Relaxed crystal structures

Pd2VSn (I4/mmm), relaxed in r2SCAN:
{"group": "I4/mmm", "cell": {"a": 4.195, "c": 7.376}, "sites": [["Pd", "4d", 0, 0.5, 0.25], ["V", "2a", 0, 0, 0], ["Sn", "2b", 0, 0, 0.5]]}

Mn2ZrSn (Fm-3m), relaxed in r2SCAN:
{"group": "Fm-3m", "cell": {"a": 6.565}, "sites": [["Mn", "8c", 0.25, 0.25, 0.25], ["Zr", "4a", 0, 0, 0], ["Sn", "4b", 0.5, 0.5, 0.5]]}

Mn2HfSn (Fm-3m), relaxed in r2SCAN:
{"group": "Fm-3m", "cell": {"a": 6.498}, "sites": [["Mn", "8c", 0.25, 0.25, 0.25], ["Hf", "4a", 0, 0, 0], ["Sn", "4b", 0.5, 0.5, 0.5]]}

Mn2PtSn (I-4m2), relaxed in r2SCAN:
{"group": "I-4m2", "cell": {"a": 4.813, "c": 5.695}, "sites": [["Sn", "2a", 0, 0, 0], ["Mn", "2b", 0, 0, 0.5], ["Mn", "2c", 0, 0.5, 0.25], ["Pt", "2d", 0, 0.5, 0.75]]}

ScMn2Sn (Fm-3m), relaxed in r2SCAN:
{"group": "Fm-3m", "cell": {"a": 6.56}, "sites": [["Mn", "8c", 0.25, 0.25, 0.25], ["Sc", "4a", 0, 0, 0], ["Sn", "4b", 0.5, 0.5, 0.5]]}

Mn2MoSn (I4/mmm), relaxed in r2SCAN:
{"group": "I4/mmm", "cell": {"a": 4.121, "c": 7.469}, "sites": [["Mn", "4d", 0, 0.5, 0.25], ["Mo", "2a", 0, 0, 0], ["Sn", "2b", 0, 0, 0.5]]}

Mn2NbSn (P42/mmc), relaxed in r2SCAN:
{"group": "P4_2/mmc", "cell": {"a": 5.149, "c": 5.196}, "sites": [["Mn", "4k", 0.2533, 0.5, 0.5], ["Nb", "2e", 0, 0, 0.25], ["Sn", "2c", 0, 0.5, 0]]}

Mn2NbSn (F-43m), relaxed in r2SCAN:
{"group": "F-43m", "cell": {"a": 6.527}, "sites": [["Sn", "4a", 0, 0, 0], ["Mn", "4b", 0.5, 0.5, 0.5], ["Mn", "4c", 0.25, 0.25, 0.25], ["Nb", "4d", 0.75, 0.75, 0.75]]}
